Relaxed structures from a DFT study of these cases:
- MoCl5 adsorbed on a full inhibitor layer of butanethiol (bound by BuSH → C4H9S* + ½ H2; 5.6 per nm²) on bare TiN(100)
- the reaction [C4H9S]* + MoCl5 → Cl* + [C4H9S]MoCl4* at a full inhibitor layer of butanethiol (bound by BuSH → C4H9S* + ½ H2; 5.6 per nm²) on bare TiN(100)
- the reaction MoCl5 → MoCl4* + Cl* at a full inhibitor layer of butanethiol (bound by BuSH → C4H9S* + ½ H2; 5.6 per nm²) on bare TiN(100)
- MoCl5 adsorbed on a full inhibitor layer of butanethiol (bound by BuSH → C4H9S* + ½ H2; 5.6 per nm²), less one molecule per cell, on bare TiN(100)
- the reaction [C4H9S]* + MoCl5 → Cl* + [C4H9S]MoCl4 at a full inhibitor layer of butanethiol (bound by BuSH → C4H9S* + ½ H2; 5.6 per nm²), less one molecule per cell, on bare TiN(100)
- the reaction MoCl5 → MoCl4* + Cl* at a full inhibitor layer of butanethiol (bound by BuSH → C4H9S* + ½ H2; 5.6 per nm²), less one molecule per cell, on bare TiN(100)

They can include metastable forms and reference structures, such as a clean host or a free molecule. Learned potentials proposed many of the starting structures, and made any amorphous part.

A slab (C36Cl5H81MoN80S9Ti80, net moment 1.6 μB), relaxed in r2SCAN+rVV10 with the first 80 atoms held:
292
Lattice="13.3585 0 0 0 13.3585 0 0 0 30" pbc="T T F"
N 0 0 6
N 6.679 0 6
Ti 4.676 0.668 6
Ti 11.355 0.668 6
N 2.672 1.336 6
N 9.351 1.336 6
Ti 0.668 2.004 6
Ti 7.347 2.004 6
N 5.343 2.672 6
N 12.023 2.672 6
Ti 3.34 3.34 6
Ti 10.019 3.34 6
N 1.336 4.008 6
N 8.015 4.008 6
Ti 6.011 4.676 6
Ti 12.691 4.676 6
N 4.008 5.343 6
N 10.687 5.343 6
Ti 2.004 6.011 6
Ti 8.683 6.011 6
N 0 6.679 6
N 6.679 6.679 6
Ti 4.676 7.347 6
Ti 11.355 7.347 6
N 2.672 8.015 6
N 9.351 8.015 6
Ti 0.668 8.683 6
Ti 7.347 8.683 6
N 5.343 9.351 6
N 12.023 9.351 6
Ti 3.34 10.019 6
Ti 10.019 10.019 6
N 1.336 10.687 6
N 8.015 10.687 6
Ti 6.011 11.355 6
Ti 12.691 11.355 6
N 4.008 12.023 6
N 10.687 12.023 6
Ti 2.004 12.691 6
Ti 8.683 12.691 6
Ti 0 0 8.112
Ti 6.679 0 8.112
N 4.676 0.668 8.112
N 11.355 0.668 8.112
Ti 2.672 1.336 8.112
Ti 9.351 1.336 8.112
N 0.668 2.004 8.112
N 7.347 2.004 8.112
Ti 5.343 2.672 8.112
Ti 12.023 2.672 8.112
N 3.34 3.34 8.112
N 10.019 3.34 8.112
Ti 1.336 4.008 8.112
Ti 8.015 4.008 8.112
N 6.011 4.676 8.112
N 12.691 4.676 8.112
Ti 4.008 5.343 8.112
Ti 10.687 5.343 8.112
N 2.004 6.011 8.112
N 8.683 6.011 8.112
Ti 0 6.679 8.112
Ti 6.679 6.679 8.112
N 4.676 7.347 8.112
N 11.355 7.347 8.112
Ti 2.672 8.015 8.112
Ti 9.351 8.015 8.112
N 0.668 8.683 8.112
N 7.347 8.683 8.112
Ti 5.343 9.351 8.112
Ti 12.023 9.351 8.112
N 3.34 10.019 8.112
N 10.019 10.019 8.112
Ti 1.336 10.687 8.112
Ti 8.015 10.687 8.112
N 6.011 11.355 8.112
N 12.691 11.355 8.112
Ti 4.008 12.023 8.112
Ti 10.687 12.023 8.112
N 2.004 12.691 8.112
N 8.683 12.691 8.112
Ti 4.695 0.655 10.215
Ti 11.373 0.671 10.216
N 2.678 1.336 10.235
Ti 0.653 1.997 10.21
Ti 7.363 2.023 10.24
Ti 10.022 3.321 10.244
Ti 5.996 4.66 10.246
Ti 12.7 4.686 10.22
N 10.68 5.347 10.24
Ti 1.98 6.004 10.241
Ti 8.663 6.025 10.21
Ti 4.682 7.335 10.238
Ti 11.337 7.374 10.222
Ti 0.678 8.689 10.222
Ti 7.329 8.678 10.238
Ti 3.332 10 10.233
Ti 10.023 10.033 10.22
Ti 12.676 11.344 10.232
Ti 6.027 11.356 10.222
Ti 2.019 12.665 10.203
Ti 8.674 12.699 10.247
N 6.686 0.012 10.269
N 9.361 1.33 10.279
N 5.342 2.665 10.274
N 12.025 2.681 10.26
Ti 3.338 3.361 10.251
N 1.328 4 10.276
N 8.016 4.016 10.277
N 3.993 5.346 10.282
N 6.672 6.668 10.275
N 13.343 6.693 10.266
N 2.673 7.997 10.274
N 9.337 8.033 10.263
N 12.025 9.35 10.265
N 5.335 9.353 10.27
N 1.33 10.686 10.263
N 8.02 10.683 10.27
N 4.02 12.003 10.258
N 10.682 12.037 10.269
N 0.012 13.341 10.262
N 4.621 0.617 12.249
N 11.447 0.695 12.24
Ti 2.692 1.334 12.216
N 0.712 1.933 12.241
Ti 10.678 5.35 12.222
N 8.726 6.057 12.236
N 10.079 10.059 12.249
N 2.081 12.698 12.217
N 7.426 2.04 12.29
N 5.935 4.638 12.308
N 12.648 4.75 12.278
N 1.902 5.978 12.298
N 11.274 7.341 12.281
N 4.728 7.374 12.267
N 7.274 8.65 12.296
N 0.72 8.71 12.256
N 3.27 9.977 12.291
N 12.626 11.328 12.295
N 6.075 11.387 12.25
N 8.617 12.665 12.3
Ti 6.669 0.038 12.377
Ti 9.388 1.334 12.394
Ti 5.349 2.663 12.392
Ti 12.057 2.665 12.375
N 3.325 3.329 12.433
N 10.036 3.346 12.417
Ti 1.269 4.001 12.373
Ti 8.026 4.024 12.397
Ti 3.974 5.332 12.404
Ti 6.693 6.646 12.388
Ti 13.325 6.723 12.375
Ti 2.683 7.982 12.378
Ti 9.328 8.058 12.375
Ti 12.03 9.338 12.381
Ti 5.337 9.364 12.384
Ti 1.333 10.704 12.376
Ti 8.027 10.683 12.38
Ti 4.032 11.981 12.364
Ti 10.684 12.055 12.385
Ti 0.035 13.318 12.372
S 10.302 0.125 14.487
S 6.082 1.462 14.514
S 13.296 3.023 14.504
S 7.667 5.408 14.526
S 3.6 6.702 14.514
S 12.936 8.168 14.536
S 8.931 9.486 14.498
S 4.93 10.778 14.498
S 0.978 12.153 14.469
H 3.994 0.29 14.74
H 12.019 5.017 14.893
H 3.507 2.763 15.173
H 10.377 3.228 15.21
H 5.526 4.564 15.242
H 1.424 5.881 15.163
H 6.755 8.685 15.179
H 2.76 9.939 15.155
H 12.158 11.453 15.241
H 8.11 12.763 15.236
H 10.756 7.4 15.27
C 4.6 0.914 15.412
C 12.289 4.151 15.511
C 6.485 4.733 15.742
C 2.384 6.006 15.678
C 7.711 8.849 15.689
C 3.713 10.104 15.671
C 13.134 11.605 15.715
C 9.088 12.904 15.71
C 11.713 7.6 15.766
H 1.843 1.114 15.855
C 3.769 2.058 15.975
C 11.047 3.446 16.048
H 2.744 5.014 15.963
H 8.076 7.872 16.016
H 4.088 9.124 15.978
H 6.868 3.758 16.054
H 0.121 10.634 16.077
H 9.432 11.924 16.052
H 4.94 0.255 16.215
H 12.088 6.657 16.167
H 12.926 4.509 16.323
H 12.678 0.215 16.45
H 8.584 1.478 16.508
H 11.347 2.476 16.457
H 11.116 9.526 16.526
H 7.129 10.747 16.519
H 3.077 11.96 16.545
C 2.496 1.527 16.63
H 5.933 6.628 16.588
H 1.831 7.869 16.586
H 4.363 2.616 16.706
H 1.491 3.431 16.802
H 10.113 5.258 16.767
C 13.056 12.622 16.845
C 9.017 0.535 16.864
C 6.326 5.665 16.933
C 2.242 6.904 16.901
C 11.544 8.593 16.906
C 7.55 9.798 16.869
C 3.539 11.023 16.872
C 10.302 4.238 17.122
H 10.036 0.765 17.195
H 0.707 12.819 17.217
H 2.761 0.697 17.291
H 9.315 3.783 17.256
H 3.238 7.103 17.312
H 12.533 8.838 17.313
H 8.538 10.026 17.284
H 4.523 11.282 17.279
C 1.756 2.581 17.433
H 7.314 5.864 17.367
H 5.683 8.977 17.55
H 4.411 4.922 17.593
H 0.369 6.094 17.583
H 9.677 7.792 17.625
H 1.708 10.129 17.568
H 11.168 11.957 17.648
H 7.184 13.189 17.759
H 0.828 2.182 17.855
C 5.409 5.095 18.013
C 1.367 6.295 17.992
C 10.671 8.029 18.024
C 6.67 9.211 17.966
C 2.697 10.386 17.972
C 12.188 12.149 18.004
C 8.224 0.009 18.054
H 2.369 2.94 18.262
H 5.774 4.11 18.329
H 1.778 5.327 18.294
H 7.092 8.252 18.289
H 3.155 9.435 18.269
H 12.014 4.716 18.397
H 11.097 7.078 18.362
H 12.568 11.189 18.37
H 8.628 12.394 18.353
C 11.023 4.258 18.464
H 11.79 0.768 18.803
H 11.16 3.242 18.842
H 4.919 6.996 18.941
H 10.141 9.945 18.904
H 6.108 11.107 18.884
H 2.1 12.244 18.929
Cl 4.86 1.058 19.003
H 7.845 1.937 18.975
H 0.809 8.164 18.956
C 12.165 13.157 19.145
C 8.274 0.966 19.237
H 10.455 4.813 19.213
C 5.308 6.014 19.223
C 1.242 7.194 19.215
C 10.546 8.976 19.209
C 6.522 10.136 19.165
C 2.549 11.283 19.192
H 13.169 13.318 19.546
H 9.306 1.13 19.558
H 7.487 10.325 19.641
H 3.52 11.492 19.648
H 6.291 6.171 19.676
H 2.221 7.378 19.665
H 11.521 9.159 19.667
H 5.863 9.707 19.923
H 4.653 5.589 19.983
H 0.611 6.735 19.978
H 9.889 8.567 19.978
H 1.92 10.821 19.956
H 11.528 12.824 19.965
H 7.714 0.574 20.086
Cl 3.254 3.298 20.763
Mo 4.379 1.261 21.212
Cl 5.484 12.577 21.598
Cl 2.455 0.382 21.982
Cl 5.841 2.34 22.527

A slab (C36Cl5H81MoN80S9Ti80, net moment 1.6 μB), relaxed in r2SCAN+rVV10 with the first 80 atoms held:
292
Lattice="13.3585 0 0 0 13.3585 0 0 0 30" pbc="T T F"
N 0 0 6
N 6.679 0 6
Ti 4.676 0.668 6
Ti 11.355 0.668 6
N 2.672 1.336 6
N 9.351 1.336 6
Ti 0.668 2.004 6
Ti 7.347 2.004 6
N 5.343 2.672 6
N 12.023 2.672 6
Ti 3.34 3.34 6
Ti 10.019 3.34 6
N 1.336 4.008 6
N 8.015 4.008 6
Ti 6.011 4.676 6
Ti 12.691 4.676 6
N 4.008 5.343 6
N 10.687 5.343 6
Ti 2.004 6.011 6
Ti 8.683 6.011 6
N 0 6.679 6
N 6.679 6.679 6
Ti 4.676 7.347 6
Ti 11.355 7.347 6
N 2.672 8.015 6
N 9.351 8.015 6
Ti 0.668 8.683 6
Ti 7.347 8.683 6
N 5.343 9.351 6
N 12.023 9.351 6
Ti 3.34 10.019 6
Ti 10.019 10.019 6
N 1.336 10.687 6
N 8.015 10.687 6
Ti 6.011 11.355 6
Ti 12.691 11.355 6
N 4.008 12.023 6
N 10.687 12.023 6
Ti 2.004 12.691 6
Ti 8.683 12.691 6
Ti 0 0 8.112
Ti 6.679 0 8.112
N 4.676 0.668 8.112
N 11.355 0.668 8.112
Ti 2.672 1.336 8.112
Ti 9.351 1.336 8.112
N 0.668 2.004 8.112
N 7.347 2.004 8.112
Ti 5.343 2.672 8.112
Ti 12.023 2.672 8.112
N 3.34 3.34 8.112
N 10.019 3.34 8.112
Ti 1.336 4.008 8.112
Ti 8.015 4.008 8.112
N 6.011 4.676 8.112
N 12.691 4.676 8.112
Ti 4.008 5.343 8.112
Ti 10.687 5.343 8.112
N 2.004 6.011 8.112
N 8.683 6.011 8.112
Ti 0 6.679 8.112
Ti 6.679 6.679 8.112
N 4.676 7.347 8.112
N 11.355 7.347 8.112
Ti 2.672 8.015 8.112
Ti 9.351 8.015 8.112
N 0.668 8.683 8.112
N 7.347 8.683 8.112
Ti 5.343 9.351 8.112
Ti 12.023 9.351 8.112
N 3.34 10.019 8.112
N 10.019 10.019 8.112
Ti 1.336 10.687 8.112
Ti 8.015 10.687 8.112
N 6.011 11.355 8.112
N 12.691 11.355 8.112
Ti 4.008 12.023 8.112
Ti 10.687 12.023 8.112
N 2.004 12.691 8.112
N 8.683 12.691 8.112
Ti 4.695 0.655 10.215
Ti 11.374 0.67 10.216
N 2.678 1.336 10.236
Ti 0.652 1.997 10.21
Ti 7.363 2.023 10.24
Ti 10.022 3.321 10.244
Ti 5.996 4.661 10.246
Ti 12.699 4.686 10.221
N 10.68 5.347 10.24
Ti 1.981 6.004 10.241
Ti 8.663 6.025 10.21
Ti 4.682 7.335 10.238
Ti 11.337 7.373 10.221
Ti 0.678 8.689 10.222
Ti 7.329 8.678 10.237
Ti 3.332 10 10.232
Ti 10.024 10.034 10.221
Ti 12.676 11.344 10.232
Ti 6.028 11.357 10.222
Ti 2.018 12.665 10.203
Ti 8.674 12.699 10.246
N 6.686 0.012 10.27
N 9.361 1.331 10.28
N 5.342 2.665 10.275
N 12.026 2.68 10.26
Ti 3.339 3.361 10.252
N 1.328 4 10.277
N 8.016 4.015 10.278
N 3.993 5.346 10.283
N 6.672 6.668 10.276
N 13.343 6.693 10.267
N 2.673 7.997 10.275
N 9.337 8.032 10.264
N 12.025 9.35 10.266
N 5.336 9.353 10.271
N 1.331 10.685 10.264
N 8.02 10.683 10.271
N 4.019 12.004 10.259
N 10.682 12.036 10.269
N 0.012 13.341 10.263
N 4.621 0.617 12.248
N 11.446 0.695 12.24
Ti 2.692 1.333 12.217
N 0.713 1.933 12.24
Ti 10.678 5.351 12.223
N 8.725 6.057 12.235
N 10.078 10.059 12.249
N 6.075 11.387 12.249
N 2.08 12.698 12.217
N 7.425 2.04 12.289
N 5.936 4.638 12.307
N 12.648 4.749 12.277
N 1.903 5.978 12.296
N 11.274 7.341 12.278
N 4.727 7.374 12.266
N 0.72 8.71 12.256
N 7.274 8.65 12.295
N 3.27 9.977 12.29
N 12.625 11.327 12.294
N 8.616 12.665 12.299
Ti 6.669 0.037 12.378
Ti 9.388 1.334 12.395
Ti 5.349 2.664 12.394
Ti 12.057 2.664 12.378
N 3.325 3.329 12.433
N 10.036 3.346 12.418
Ti 1.271 4 12.371
Ti 8.025 4.025 12.399
Ti 3.973 5.333 12.406
Ti 6.692 6.646 12.388
Ti 13.326 6.723 12.376
Ti 2.683 7.982 12.379
Ti 9.328 8.059 12.376
Ti 12.031 9.338 12.382
Ti 5.337 9.365 12.386
Ti 1.333 10.703 12.377
Ti 8.026 10.681 12.382
Ti 4.032 11.98 12.365
Ti 10.683 12.054 12.386
Ti 0.036 13.317 12.374
S 10.299 0.123 14.486
S 6.078 1.467 14.516
S 13.297 3.018 14.505
S 7.669 5.41 14.527
S 3.602 6.701 14.517
S 12.933 8.163 14.534
S 8.929 9.487 14.5
S 4.933 10.781 14.497
S 0.977 12.151 14.47
H 3.991 0.294 14.744
H 12.003 5.002 14.894
H 3.489 2.76 15.171
H 10.383 3.198 15.232
H 5.531 4.564 15.248
H 1.424 5.884 15.165
H 6.755 8.685 15.185
H 2.766 9.939 15.159
H 12.155 11.452 15.234
H 8.105 12.764 15.231
H 10.745 7.411 15.26
C 4.596 0.92 15.414
C 12.287 4.141 15.515
C 6.491 4.735 15.746
C 2.384 6.006 15.681
C 7.712 8.85 15.693
C 3.719 10.108 15.675
C 13.13 11.6 15.712
C 9.082 12.906 15.707
C 11.705 7.595 15.758
H 1.844 1.098 15.873
C 3.762 2.061 15.976
H 2.743 5.014 15.967
H 8.079 7.874 16.019
H 4.097 9.13 15.985
C 11.057 3.428 16.064
H 6.877 3.76 16.056
H 12.069 6.646 16.149
H 0.114 10.628 16.071
H 9.424 11.927 16.052
H 4.938 0.263 16.218
H 12.926 4.511 16.32
H 12.682 0.21 16.451
H 8.576 1.482 16.496
H 11.368 2.463 16.476
H 11.127 9.521 16.536
H 7.129 10.747 16.524
H 3.077 11.965 16.538
C 2.497 1.523 16.642
H 5.927 6.624 16.599
H 1.857 7.879 16.585
H 4.356 2.628 16.699
H 1.478 3.419 16.808
H 10.108 5.234 16.781
C 13.05 12.613 16.845
C 9.011 0.542 16.857
C 6.334 5.665 16.939
C 2.242 6.905 16.903
C 11.547 8.58 16.907
C 7.553 9.8 16.873
C 3.542 11.032 16.871
C 10.311 4.218 17.14
H 10.03 0.774 17.184
H 0.7 12.803 17.226
H 2.775 0.699 17.306
H 9.331 3.752 17.285
H 3.235 7.081 17.331
H 12.538 8.812 17.314
H 8.543 10.03 17.283
H 4.525 11.297 17.276
C 1.751 2.574 17.442
H 7.324 5.875 17.363
H 4.434 4.9 17.619
H 0.335 6.157 17.554
H 9.674 7.79 17.622
H 5.691 8.974 17.565
H 1.712 10.143 17.573
H 11.152 11.954 17.626
H 7.179 13.203 17.763
H 0.829 2.169 17.868
C 5.436 5.082 18.027
C 1.334 6.314 17.978
C 10.671 8.015 18.021
C 6.681 9.212 17.976
C 2.701 10.398 17.974
C 12.168 12.141 17.994
C 8.22 0.026 18.053
H 2.363 2.944 18.268
H 5.814 4.1 18.334
H 1.706 5.327 18.271
H 7.107 8.256 18.3
H 3.158 9.448 18.274
H 12.026 4.726 18.399
H 11.089 7.058 18.352
H 12.54 11.178 18.362
H 8.626 12.413 18.36
C 11.044 4.252 18.476
H 11.776 0.761 18.79
H 11.201 3.239 18.854
H 10.157 9.929 18.916
H 6.115 11.109 18.889
H 2.109 12.262 18.924
Cl 4.864 1.147 19.04
H 7.848 1.964 18.952
H 4.93 6.972 18.973
H 0.84 8.191 18.957
C 12.135 13.147 19.137
C 8.276 0.996 19.225
H 10.474 4.8 19.229
C 5.339 5.993 19.243
C 1.228 7.201 19.211
C 10.555 8.955 19.213
C 6.537 10.141 19.172
C 2.558 11.301 19.191
H 9.31 1.162 19.538
H 7.505 10.338 19.638
H 3.53 11.51 19.643
H 13.133 13.297 19.556
H 6.325 6.162 19.683
H 2.207 7.338 19.676
H 11.533 9.127 19.67
H 5.886 9.713 19.937
H 11.479 12.818 19.944
H 4.701 5.554 20.01
H 0.568 6.759 19.959
H 9.897 8.545 19.981
H 1.93 10.843 19.957
H 7.718 0.616 20.081
Cl 3.197 3.343 20.791
Mo 4.308 1.3 21.238
Cl 5.422 12.621 21.609
Cl 2.367 0.398 21.926
Cl 5.701 2.352 22.644

A slab (C36Cl5H81MoN80S9Ti80, net moment 0.8 μB), relaxed in r2SCAN+rVV10 with the first 80 atoms held:
292
Lattice="13.3585 0 0 0 13.3585 0 0 0 30" pbc="T T F"
N 0 0 6
N 6.679 0 6
Ti 4.676 0.668 6
Ti 11.355 0.668 6
N 2.672 1.336 6
N 9.351 1.336 6
Ti 0.668 2.004 6
Ti 7.347 2.004 6
N 5.343 2.672 6
N 12.023 2.672 6
Ti 3.34 3.34 6
Ti 10.019 3.34 6
N 1.336 4.008 6
N 8.015 4.008 6
Ti 6.011 4.676 6
Ti 12.691 4.676 6
N 4.008 5.343 6
N 10.687 5.343 6
Ti 2.004 6.011 6
Ti 8.683 6.011 6
N 0 6.679 6
N 6.679 6.679 6
Ti 4.676 7.347 6
Ti 11.355 7.347 6
N 2.672 8.015 6
N 9.351 8.015 6
Ti 0.668 8.683 6
Ti 7.347 8.683 6
N 5.343 9.351 6
N 12.023 9.351 6
Ti 3.34 10.019 6
Ti 10.019 10.019 6
N 1.336 10.687 6
N 8.015 10.687 6
Ti 6.011 11.355 6
Ti 12.691 11.355 6
N 4.008 12.023 6
N 10.687 12.023 6
Ti 2.004 12.691 6
Ti 8.683 12.691 6
Ti 0 0 8.112
Ti 6.679 0 8.112
N 4.676 0.668 8.112
N 11.355 0.668 8.112
Ti 2.672 1.336 8.112
Ti 9.351 1.336 8.112
N 0.668 2.004 8.112
N 7.347 2.004 8.112
Ti 5.343 2.672 8.112
Ti 12.023 2.672 8.112
N 3.34 3.34 8.112
N 10.019 3.34 8.112
Ti 1.336 4.008 8.112
Ti 8.015 4.008 8.112
N 6.011 4.676 8.112
N 12.691 4.676 8.112
Ti 4.008 5.343 8.112
Ti 10.687 5.343 8.112
N 2.004 6.011 8.112
N 8.683 6.011 8.112
Ti 0 6.679 8.112
Ti 6.679 6.679 8.112
N 4.676 7.347 8.112
N 11.355 7.347 8.112
Ti 2.672 8.015 8.112
Ti 9.351 8.015 8.112
N 0.668 8.683 8.112
N 7.347 8.683 8.112
Ti 5.343 9.351 8.112
Ti 12.023 9.351 8.112
N 3.34 10.019 8.112
N 10.019 10.019 8.112
Ti 1.336 10.687 8.112
Ti 8.015 10.687 8.112
N 6.011 11.355 8.112
N 12.691 11.355 8.112
Ti 4.008 12.023 8.112
Ti 10.687 12.023 8.112
N 2.004 12.691 8.112
N 8.683 12.691 8.112
N 6.684 0.001 10.249
Ti 4.697 0.654 10.235
Ti 11.381 0.66 10.216
Ti 0.675 1.998 10.248
Ti 7.339 2 10.221
Ti 10.022 3.347 10.219
Ti 5.99 4.68 10.224
Ti 12.7 4.693 10.224
Ti 1.997 5.982 10.22
Ti 8.688 6.024 10.215
Ti 4.687 7.332 10.225
Ti 11.349 7.357 10.246
N 2.659 8.011 10.242
Ti 0.627 8.685 10.212
Ti 7.338 8.679 10.234
N 12.012 9.347 10.248
Ti 3.327 10.028 10.22
Ti 10.032 10.026 10.223
Ti 12.673 11.347 10.227
Ti 6.025 11.361 10.21
Ti 1.999 12.694 10.211
Ti 8.67 12.678 10.218
N 2.686 1.335 10.262
N 9.356 1.33 10.267
N 5.343 2.671 10.264
N 12.03 2.679 10.275
N 1.341 3.994 10.268
N 8.012 4.014 10.276
N 3.998 5.341 10.268
N 10.695 5.347 10.272
N 6.679 6.675 10.267
N 13.355 6.686 10.261
N 9.347 8.026 10.278
N 5.33 9.349 10.255
N 1.321 10.688 10.266
N 8.017 10.674 10.271
N 4.014 12.012 10.268
N 10.681 12.03 10.259
N 0.007 13.355 10.286
Ti 3.355 3.342 10.354
N 11.398 0.704 12.234
N 9.97 3.308 12.218
N 8.74 6.033 12.215
Ti 2.648 8.027 12.22
N 10.041 10.058 12.223
N 6.051 11.362 12.22
N 2.052 12.685 12.21
N 4.725 0.638 12.321
Ti 9.351 1.313 12.302
N 7.395 2.012 12.276
N 5.989 4.678 12.252
N 12.726 4.703 12.256
N 2.005 6.012 12.277
N 4.677 7.383 12.339
N 7.259 8.64 12.281
N 0.669 8.701 12.275
N 3.24 9.989 12.268
N 12.634 11.341 12.251
N 8.676 12.67 12.266
Ti 2.701 1.282 12.38
N 0.658 1.967 12.352
Ti 5.387 2.693 12.412
Ti 12.007 2.695 12.37
N 3.346 3.334 12.383
Ti 1.311 4.003 12.407
Ti 8.024 4.049 12.358
Ti 10.706 5.323 12.409
Ti 0.001 6.696 12.436
Ti 6.679 6.667 12.401
N 11.335 7.346 12.398
Ti 9.32 8.04 12.402
Ti 5.327 9.332 12.358
Ti 1.305 10.695 12.378
Ti 8.008 10.689 12.413
Ti 4.034 11.947 12.364
Ti 3.968 5.38 12.49
Ti 12.003 9.356 12.503
Ti 10.692 12.036 12.461
Ti 0.001 13.334 12.473
Ti 6.683 13.343 12.505
Mo 3.512 3.397 14.53
S 10.85 3.873 14.497
S 7.789 5.767 14.532
S 8.832 9.534 14.463
S 4.908 10.574 14.47
S 1.055 12.153 14.51
S 10.768 13.209 14.591
Cl 2.926 1.063 14.73
Cl 5.828 2.78 14.736
Cl 0.348 6.859 14.698
Cl 1.139 3.787 14.797
S 12.161 9.709 14.799
S 7.255 13.153 14.778
S 4.048 5.683 14.916
H 2.71 9.716 15.063
H 6.718 8.671 15.3
H 11.334 7.573 15.592
C 3.693 9.759 15.551
H 5.121 0.469 15.699
H 4.048 8.737 15.708
C 7.708 8.869 15.723
H 12.515 4.983 15.87
H 9.181 11.969 15.892
H 8.151 7.911 16.002
C 11.43 8.572 16.022
C 11.569 4.484 16.052
H 6.222 4.779 16.095
H 2.591 7.234 16.075
H 12.634 12.134 16.131
C 10.182 12.35 16.085
C 5.973 13.263 16.068
C 7.022 5.509 16.165
H 10.429 8.957 16.223
H 10.838 11.489 16.247
C 0.356 12.066 16.194
H 5.638 12.237 16.225
C 3.041 6.281 16.348
H 10.856 5.234 16.411
H 2.246 5.552 16.483
H 6.567 6.456 16.465
H 0.669 0.793 16.645
H 0.604 11.078 16.583
H 12.417 2.613 16.669
H 7.145 10.721 16.676
H 3.259 11.528 16.687
H 8.553 4.148 16.815
C 7.638 9.779 16.94
C 3.623 10.512 16.874
Cl 3.519 3.171 16.976
C 11.692 3.343 17.049
H 9.44 0.73 17.09
H 10.732 2.822 17.111
H 13.224 8.125 17.131
H 2.017 13.134 17.077
C 0.924 13.174 17.07
H 6.779 1.534 17.231
C 8.055 5.054 17.183
H 11.156 0.47 17.304
H 8.837 5.817 17.295
C 12.237 8.565 17.31
H 8.656 10.039 17.251
H 4.641 10.621 17.262
C 10.193 13.31 17.26
C 6.484 0.488 17.373
H 4.537 7.288 17.525
H 4.607 5.537 17.619
C 3.921 6.383 17.581
H 12.405 9.599 17.635
H 1.728 9.801 17.635
H 7.379 13.304 17.698
H 5.888 8.89 17.83
H 0.089 5.447 17.904
C 2.78 9.823 17.936
H 0.885 3.881 18.027
H 3.092 8.781 18.011
H 4.509 0.914 18.097
H 11.357 6.768 18.105
C 6.923 9.112 18.111
H 7.394 8.142 18.315
C 5.405 0.394 18.45
C 12.11 3.814 18.44
H 6.608 4.033 18.396
C 11.52 7.804 18.422
C 0.105 4.509 18.468
C 7.404 4.775 18.534
H 8.975 12.073 18.532
C 0.414 13.086 18.506
H 12.694 13.264 18.525
H 10.525 8.24 18.573
C 9.929 12.608 18.586
H 5.124 12.701 18.586
H 10.697 11.841 18.748
H 11.34 4.483 18.841
H 2.233 7.055 18.765
H 6.909 5.686 18.89
C 3.089 6.377 18.861
H 0.558 12.068 18.886
H 1.006 1.745 19.031
H 2.673 5.375 18.984
H 12.131 2.945 19.108
H 8.913 3.385 19.231
H 6.495 10.948 19.188
C 2.93 10.487 19.299
H 2.695 11.552 19.251
C 1.12 0.728 19.412
C 6.948 9.969 19.369
H 2.193 0.527 19.457
H 0.403 4.749 19.491
H 9.13 0.979 19.613
C 8.402 4.289 19.574
H 13.29 7.385 19.599
H 6.115 2.038 19.666
C 12.3 7.828 19.729
H 7.975 10.14 19.701
H 3.959 10.397 19.658
C 9.905 0.223 19.757
C 5.853 0.983 19.779
H 9.168 5.046 19.764
H 10.861 0.746 19.851
H 4.329 7.767 19.975
H 2.275 10.029 20.044
C 3.921 6.757 20.078
H 12.44 8.854 20.081
H 6.733 0.462 20.167
H 4.762 6.071 20.199
H 6.407 9.495 20.19
H 0.727 0.699 20.431
H 5.065 0.916 20.532
H 7.917 4.059 20.524
H 11.788 7.271 20.516
H 9.706 13.074 20.703
H 3.329 6.728 20.994
